Relaxed crystal structures

BaMnCrO6 (P63mc), relaxed in r2SCAN+U:
{"group": "P6_3mc", "cell": {"a": 5.537, "c": 9.33}, "sites": [["Ba", "2b", "1/3", "2/3", 0], ["Mn", "2b", "1/3", "2/3", 0.3683], ["Cr", "2b", "1/3", "2/3", 0.6522], ["O", "6c", 0.1908, 0.8092, 0.4913], ["O", "6c", 0.4912, 0.5088, 0.7328]]}

BaMnCrO6 (P21/m), relaxed in r2SCAN+U:
{"group": "P2_1/m", "cell": {"a": 8.497, "b": 5.546, "c": 5.429, "beta": 92.25}, "sites": [["Ba", "2e", 0.2539, 0.25, 0.505], ["Mn", "2a", 0, 0, 0], ["Cr", "2e", 0.6654, 0.25, 0.0244], ["O", "2e", 0.5078, 0.25, 0.8541], ["O", "2e", 0.6251, 0.25, 0.316], ["O", "4f", 0.2296, 0.5058, 1.0497], ["O", "2e", 1.014, 0.25, 0.7738], ["O", "2e", -0.0102, 0.25, 0.2284]]}

BaMnCrO6 (P21/m), relaxed in r2SCAN+U:
{"group": "P2_1/m", "cell": {"a": 9.618, "b": 5.614, "c": 20.4, "beta": 83.05}, "sites": [["Ba", "2e", 0.1727, 0.25, 0.0576], ["Ba", "2e", 0.2505, 0.75, 0.2306], ["Ba", "2e", 0.7435, 0.75, 0.2912], ["Ba", "2e", 0.6548, 0.25, 0.1225], ["Cr", "2e", -0.0064, 0.25, 0.2468], ["Cr", "2e", 0.4258, 0.75, 0.0691], ["Cr", "2e", 0.9181, 0.75, 0.1058], ["Cr", "2e", 0.4984, 0.25, 0.2847], ["O", "2e", 0.8503, 0.25, 0.2106], ["O", "2e", 0.1367, 0.25, 0.1931], ["O", "4f", -0.0059, 0.0064, 0.2913], ["O", "2e", 0.5931, 0.75, 0.0423], ["O", "2e", 0.3259, 0.75, 0.0097], ["O", "4f", 0.3865, 0.5131, 0.1154], ["O", "2e", 0.0714, 0.75, 0.1335], ["O", "2e", 0.785, 0.75, 0.1643], ["O", "4f", 0.9041, 0.513, 0.06], ["O", "2e", 0.3382, 0.25, 0.3195], ["O", "2e", 0.6153, 0.25, 0.3366], ["O", "4f", 0.5262, 0.0089, 0.2377], ["Mn", "2c", 0, 0, 0.5], ["Mn", "2d", 0.5, 0, 0.5], ["Mn", "2e", 0.2506, 0.25, 0.4971], ["Mn", "2e", 0.2493, 0.75, 0.4998], ["O", "4f", 0.1787, -0.0036, 0.4507], ["O", "4f", 0.6805, -0.004, 0.4524], ["O", "2e", 0.4309, 0.25, 0.4515], ["O", "2e", 0.4298, 0.75, 0.4514], ["O", "2e", 0.929, 0.25, 0.4518], ["O", "2e", 0.9275, 0.75, 0.4526]]}

BaMnCrO6 (P1), relaxed in r2SCAN+U:
{"group": "P1", "cell": {"a": 5.523, "b": 5.523, "c": 34.055, "alpha": 94.54, "beta": 94.57, "gamma": 90}, "sites": [["Ba", "1a", 0, 0, 0], ["Ba", "1a", 0.0447, 0.5451, 0.1051], ["Ba", "1a", 0.2621, 0.2543, 0.5235], ["Ba", "1a", 0.3195, 0.8024, 0.6163], ["Ba", "1a", 0.4115, 0.3986, 0.8109], ["Ba", "1a", 0.4573, 0.9429, 0.9073], ["Ba", "1a", 0.7166, 0.1959, 0.4185], ["Ba", "1a", 0.8641, 0.8507, 0.7126], ["Mn", "1a", 0.146, 0.8947, 0.2924], ["Mn", "1a", 0.147, 0.3921, 0.2928], ["Mn", "1a", 0.364, 0.1139, 0.2308], ["Mn", "1a", 0.4356, 0.6752, 0.3519], ["Mn", "1a", 0.5867, 0.3448, 0.1719], ["Mn", "1a", 0.589, 0.8258, 0.1716], ["Mn", "1a", 0.8669, 0.1149, 0.2311], ["Mn", "1a", 0.9166, 0.6726, 0.3517], ["Cr", "1a", 0.2209, 0.648, 0.4369], ["Cr", "1a", 0.3612, 0.3484, 0.7082], ["Cr", "1a", 0.4785, 0.0408, 0.0867], ["Cr", "1a", 0.5134, 0.4912, 0.002], ["Cr", "1a", 0.7708, 0.7657, 0.5216], ["Cr", "1a", 0.8154, 0.3043, 0.6175], ["Cr", "1a", 0.9133, 0.9013, 0.8153], ["Cr", "1a", 0.9581, 0.4471, 0.9061], ["O", "1a", 0.0148, 0.8433, 0.5509], ["O", "1a", 0.0196, 0.6829, 0.7862], ["O", "1a", 0.0324, 0.3778, 0.5901], ["O", "1a", 0.0585, 0.23, 0.9335], ["O", "1a", 0.1185, 0.348, 0.2361], ["O", "1a", 0.1177, 0.8849, 0.2359], ["O", "1a", 0.1472, 0.0312, 0.8419], ["O", "1a", 0.1713, 0.243, 0.7375], ["O", "1a", 0.1738, 0.905, 0.3485], ["O", "1a", 0.1753, 0.4387, 0.349], ["O", "1a", 0.175, 0.5238, 0.8789], ["O", "1a", 0.1787, 0.0203, 0.079], ["O", "1a", 0.2315, 0.5563, 0.6817], ["O", "1a", 0.2358, 0.8138, 0.4774], ["O", "1a", 0.2416, 0.3557, 0.4446], ["O", "1a", 0.2937, 0.4384, 0.0301], ["O", "1a", 0.3556, 0.0862, 0.1746], ["O", "1a", 0.3624, 0.5847, 0.1679], ["O", "1a", 0.3756, 0.1405, 0.2874], ["O", "1a", 0.3799, 0.6455, 0.2967], ["O", "1a", 0.4283, 0.7214, 0.9762], ["O", "1a", 0.4482, 0.7239, 0.4111], ["O", "1a", 0.4647, 0.1136, 0.6819], ["O", "1a", 0.5407, 0.7061, 0.5474], ["O", "1a", 0.5624, 0.2474, 0.9726], ["O", "1a", 0.5634, 0.2985, 0.1128], ["O", "1a", 0.5702, 0.2082, 0.5899], ["O", "1a", 0.5795, 0.4833, 0.7374], ["O", "1a", 0.5797, 0.8133, 0.1124], ["O", "1a", 0.6046, 0.0262, 0.0462], ["O", "1a", 0.613, 0.344, 0.227], ["O", "1a", 0.6136, 0.8811, 0.2268], ["O", "1a", 0.6767, 0.4522, 0.3557], ["O", "1a", 0.6783, 0.899, 0.3543], ["O", "1a", 0.7043, 0.7979, 0.8417], ["O", "1a", 0.706, 0.9967, 0.4948], ["O", "1a", 0.7124, 0.3438, 0.8794], ["O", "1a", 0.7388, 0.5479, 0.6447], ["O", "1a", 0.7706, 0.5561, 0.0288], ["O", "1a", 0.7791, 0.0911, 0.7861], ["O", "1a", 0.8104, 0.5831, 0.1692], ["O", "1a", 0.8223, 0.0877, 0.1751], ["O", "1a", 0.8235, 0.5184, 0.4934], ["O", "1a", 0.8889, 0.6921, 0.9336], ["O", "1a", 0.9128, 0.1412, 0.2876], ["O", "1a", 0.917, 0.6447, 0.2966], ["O", "1a", 0.9186, 0.0847, 0.6441], ["O", "1a", 0.9631, 0.7073, 0.4108]]}

BaMnCrO6 (P-1), relaxed in r2SCAN+U:
{"group": "P-1", "cell": {"a": 5.635, "b": 5.039, "c": 36.525, "alpha": 91.35, "beta": 90.57, "gamma": 88.47}, "sites": [["Ba", "2i", 0.5026, 0.7568, 0.0447], ["Ba", "2i", 0.0065, 0.7748, 0.1365], ["Ba", "2i", 0.0162, 0.2924, 0.2259], ["Ba", "2i", 0.5263, 0.2858, 0.3173], ["Cr", "2i", 0.0024, 0.2577, 0.046], ["Cr", "2i", 0.5089, 0.2739, 0.1352], ["Cr", "2i", 0.5145, 0.7844, 0.2275], ["Cr", "2i", 0.0089, 0.7981, 0.3145], ["O", "2i", 0.2321, 0.3323, 0.021], ["O", "2i", 0.7691, 0.1752, 0.0211], ["O", "2i", 0.9199, 0.5123, 0.0719], ["O", "2i", 0.0891, 0.0113, 0.0717], ["O", "2i", 0.4224, 0.5229, 0.1099], ["O", "2i", 0.5921, 0.0219, 0.1089], ["O", "2i", 0.7425, 0.3539, 0.1602], ["O", "2i", 0.2796, 0.196, 0.16], ["O", "2i", 0.7458, 0.8614, 0.203], ["O", "2i", 0.2855, 0.702, 0.2018], ["O", "2i", 0.4246, 1.0364, 0.2534], ["O", "2i", 0.5984, 0.5355, 0.2531], ["O", "2i", 0.9139, 1.0255, 0.2859], ["O", "2i", 0.1141, 0.5306, 0.2927], ["O", "2i", 0.2207, 0.9188, 0.3402], ["O", "2i", 0.7789, 0.7243, 0.3391], ["Mn", "2i", 0.2553, -0.021, 0.4357], ["Mn", "2i", 0.7555, -0.0214, 0.436], ["Mn", "2i", 0.0056, 0.4799, 0.4357], ["Mn", "2i", 0.5056, 0.4795, 0.4362], ["O", "2i", 0.2571, 0.3083, 0.4096], ["O", "2i", 0.7536, 0.3059, 0.4095], ["O", "2i", 0.0052, 0.8065, 0.4102], ["O", "2i", 0.5057, 0.8056, 0.4102], ["O", "2i", 0.2548, 0.6521, 0.4619], ["O", "2i", 0.7566, 0.6512, 0.462], ["O", "2i", 0.0058, 0.1531, 0.4617], ["O", "2i", 0.5054, 0.1521, 0.4619]]}

BaMnCrO6 (P-3m1), relaxed in r2SCAN+U:
{"group": "P-3m1", "cell": {"a": 5.756, "c": 38.193}, "sites": [["Ba", "2c", 0, 0, 0.1593], ["Ba", "2d", "1/3", "2/3", 0.0255], ["Ba", "2d", "1/3", "2/3", 0.3425], ["Ba", "2d", "1/3", "2/3", 0.789], ["Mn", "2c", 0, 0, 0.4383], ["Mn", "6i", 0.4999, 0.5001, 0.5604], ["Cr", "2c", 0, 0, 0.0493], ["Cr", "2d", "1/3", "2/3", 0.1355], ["Cr", "2d", "1/3", "2/3", 0.234], ["Cr", "2d", "1/3", "2/3", 0.6786], ["O", "2c", 0, 0, 0.0917], ["O", "2d", "1/3", "2/3", 0.0932], ["O", "2d", "1/3", "2/3", 0.2764], ["O", "2d", "1/3", "2/3", 0.4643], ["O", "2d", "1/3", "2/3", 0.5852], ["O", "2d", "1/3", "2/3", 0.7215], ["O", "6i", 0.1549, 0.8451, 0.9658], ["O", "6i", 0.1651, 0.8349, 0.5363], ["O", "6i", 0.1691, 0.8309, 0.4141], ["O", "6i", 0.1785, 0.8215, 0.219], ["O", "6i", 0.1794, 0.8206, 0.6635], ["O", "6i", 0.4882, 0.5118, 0.1507]]}

BaCrO4 (R-3m), no spin, relaxed in r2SCAN+U:
{"group": "R-3m", "cell": {"a": 5.786, "c": 21.111}, "sites": [["Ba", "6c", 0, 0, 0.2121], ["Cr", "6c", 0, 0, 0.411], ["O", "6c", 0, 0, 0.3343], ["O", "18h", 0.8458, 0.1542, 0.4382]]}

BaMnCrO6 (Pmc21), relaxed in r2SCAN+U:
{"group": "Pmc2_1", "cell": {"a": 5.635, "b": 19.653, "c": 9.17}, "sites": [["Ba", "2a", 0, 0.0305, 0.6765], ["Ba", "2b", 0.5, 0.1516, 0.3157], ["Ba", "2b", 0.5, 0.2192, 0.801], ["Ba", "2a", 0, 0.3365, 0.185], ["Cr", "2b", 0.5, 0.0224, 0.9381], ["Cr", "2a", 0, 0.1666, 0.0507], ["Cr", "2a", 0, 0.1997, 0.5578], ["Cr", "2b", 0.5, 0.3336, 0.4204], ["O", "2b", 0.5, 0.0508, 0.1058], ["O", "2b", 0.5, 0.0836, 0.8181], ["O", "4c", 0.2632, 0.9749, 0.9118], ["O", "2a", 0, 0.1295, 0.8926], ["O", "2a", 0, 0.111, 0.1836], ["O", "4c", 0.2366, 0.2158, 0.066], ["O", "2a", 0, 0.2348, 0.3942], ["O", "2a", 0, 0.2537, 0.6915], ["O", "4c", 0.2351, 0.1505, 0.5763], ["O", "2b", 0.5, 0.307, 0.254], ["O", "2b", 0.5, 0.2681, 0.5252], ["O", "4c", 0.2577, 0.3811, 0.446], ["Mn", "4c", 0.2494, 0.4427, 0.614], ["Mn", "2a", 0, 0.442, 0.8831], ["Mn", "2b", 0.5, 0.4412, 0.8879], ["O", "2a", 0, 0.3939, 0.7021], ["O", "2b", 0.5, 0.3925, 0.7041], ["O", "4c", 0.2473, 0.3928, 0.9631], ["O", "4c", 0.2508, 0.4913, 0.7874], ["O", "2a", 0, 0.4943, 0.5379], ["O", "2b", 0.5, 0.4941, 0.5381]]}

BaMnCrO6 (P21/c), relaxed in r2SCAN+U:
{"group": "P2_1/c", "cell": {"a": 5.63, "b": 21.976, "c": 8.752, "beta": 90.09}, "sites": [["Ba", "4e", 0.8739, 0.8909, 0.4191], ["Ba", "4e", 0.3761, 0.7645, 0.0419], ["Mn", "4e", 0.1243, -0.0032, 0.8595], ["Mn", "4e", 0.6251, -0.0014, 0.8563], ["Cr", "4e", 0.3756, 0.8916, 0.6726], ["Cr", "4e", 0.8761, 0.7617, 0.7924], ["O", "4e", 0.873, 0.9553, 0.9636], ["O", "4e", 0.3767, 0.9544, 0.9644], ["O", "4e", 0.1217, 0.9626, 0.2365], ["O", "4e", 0.6291, 0.9618, 0.2337], ["O", "4e", 0.1344, 0.9346, 0.692], ["O", "4e", 0.6148, 0.9353, 0.6924], ["O", "4e", 0.376, 0.8643, 0.5002], ["O", "4e", 0.3765, 0.8342, 0.7881], ["O", "4e", 0.8753, 0.7996, 0.6311], ["O", "4e", 0.8773, 0.806, 0.9392], ["O", "4e", 0.1111, 0.7164, 0.8007], ["O", "4e", 0.6408, 0.7165, 0.8012]]}

BaMnCrO6 (Pmc21), relaxed in r2SCAN+U:
{"group": "Pmc2_1", "cell": {"a": 5.642, "b": 20.455, "c": 9.251}, "sites": [["Ba", "2a", 0, 0.031, 0.68], ["Ba", "2b", 0.5, 0.141, 0.3092], ["Ba", "2b", 0.5, 0.2078, 0.8243], ["Ba", "2a", 0, 0.3764, 0.6339], ["Cr", "2b", 0.5, 0.0192, 0.9391], ["Cr", "2a", 0, 0.1536, 0.06], ["Cr", "2a", 0, 0.2063, 0.5885], ["Cr", "2b", 0.5, 0.3334, 0.421], ["O", "2b", 0.5, 0.0474, 0.1041], ["O", "2b", 0.5, 0.0763, 0.8152], ["O", "4c", 0.2646, 0.9728, 0.9166], ["O", "2a", 0, 0.1133, 0.9071], ["O", "2a", 0, 0.1038, 0.2003], ["O", "4c", 0.2417, 0.1978, 0.0688], ["O", "2a", 0, 0.258, 0.4571], ["O", "2a", 0, 0.2497, 0.7403], ["O", "4c", 0.2382, 0.1597, 0.5838], ["O", "2b", 0.5, 0.3154, 0.592], ["O", "2b", 0.5, 0.2704, 0.3218], ["O", "4c", 0.2627, 0.3808, 0.3866], ["Mn", "4c", 0.2505, 0.4417, 0.2275], ["Mn", "2a", 0, 0.4475, 0.9614], ["Mn", "2b", 0.5, 0.4477, 0.9559], ["O", "2a", 0, 0.397, 0.1347], ["O", "2b", 0.5, 0.3975, 0.1319], ["O", "4c", 0.2483, 0.4033, 0.8768], ["O", "4c", 0.2483, 0.4942, 0.0616], ["O", "2a", 0, 0.4889, 0.3113], ["O", "2b", 0.5, 0.4892, 0.3088]]}

BaMnCrO6 (Pc), relaxed in r2SCAN+U:
{"group": "Pc", "cell": {"a": 5.636, "b": 19.665, "c": 9.176, "beta": 90.07}, "sites": [["Ba", "2a", 0.0139, 0.0309, 0.6677], ["Ba", "2a", 0.5063, 0.1519, 0.305], ["Ba", "2a", 0.5156, 0.2183, 0.7908], ["Ba", "2a", 0, 0.3372, 0.1765], ["Cr", "2a", 0.4913, 0.0223, 0.9293], ["Cr", "2a", -0.0096, 0.1669, 0.0397], ["Cr", "2a", 0.0005, 0.1996, 0.5465], ["Cr", "2a", 0.4992, 0.3336, 0.4113], ["O", "2a", 0.4757, 0.0502, 0.097], ["O", "2a", 0.471, 0.0835, 0.81], ["O", "2a", 0.2668, 0.9702, 0.9011], ["O", "2a", 0.7397, 0.98, 0.9044], ["O", "2a", 0.9691, 0.1315, 0.8802], ["O", "2a", -0.0251, 0.1104, 0.1702], ["O", "2a", 0.2398, 0.2105, 0.0536], ["O", "2a", 0.7675, 0.2208, 0.0588], ["O", "2a", -0.0007, 0.2341, 0.3823], ["O", "2a", 0.9911, 0.254, 0.6789], ["O", "2a", 0.2391, 0.1523, 0.5674], ["O", "2a", 0.7692, 0.1487, 0.5641], ["O", "2a", 0.4968, 0.3072, 0.2449], ["O", "2a", 0.5015, 0.268, 0.5157], ["O", "2a", 0.2568, 0.3809, 0.4379], ["O", "2a", 0.7415, 0.3812, 0.4367], ["Mn", "2a", 0.2491, 0.4427, 0.6052], ["Mn", "2a", 0.7503, 0.4427, 0.605], ["Mn", "2a", -0.0001, 0.4422, 0.874], ["Mn", "2a", 0.4999, 0.4414, 0.8788], ["O", "2a", -0.0002, 0.394, 0.6933], ["O", "2a", 0.4999, 0.3926, 0.6953], ["O", "2a", 0.2473, 0.3931, 0.9541], ["O", "2a", 0.7529, 0.3931, 0.954], ["O", "2a", 0.2506, 0.4915, 0.7782], ["O", "2a", 0.7491, 0.4914, 0.7781], ["O", "2a", -0.0003, 0.4941, 0.5287], ["O", "2a", 0.4996, 0.4939, 0.5289]]}

BaMnCrO6 (P21/c), relaxed in r2SCAN+U:
{"group": "P2_1/c", "cell": {"a": 17.881, "b": 4.951, "c": 11.765, "beta": 101.91}, "sites": [["Ba", "4e", 0.0972, 0.1609, 0.157], ["Ba", "4e", 0.287, 0.1473, 0.4801], ["Mn", "4e", 0.4547, 0.7365, 0.6563], ["Mn", "4e", 0.4869, 0.2481, 0.0563], ["Cr", "4e", 0.1017, 0.6919, 0.4064], ["Cr", "4e", 0.2809, 0.7226, 0.2362], ["O", "4e", 0.0439, 0.7396, 0.9942], ["O", "4e", 0.0502, 0.5671, 0.2859], ["O", "4e", 0.1451, 0.5367, 0.873], ["O", "4e", 0.1628, 0.0303, 0.9737], ["O", "4e", 0.2063, 0.5748, 0.1558], ["O", "4e", 0.2682, 0.0474, 0.2302], ["O", "4e", 0.2916, 0.6359, 0.3716], ["O", "4e", 0.3582, 0.6306, 0.1838], ["O", "4e", 0.4064, 0.0716, 0.0952], ["O", "4e", 0.4333, 0.575, 0.0094], ["O", "4e", 0.4635, 0.0885, 0.9024], ["O", "4e", 0.4876, 0.5725, 0.8011]]}
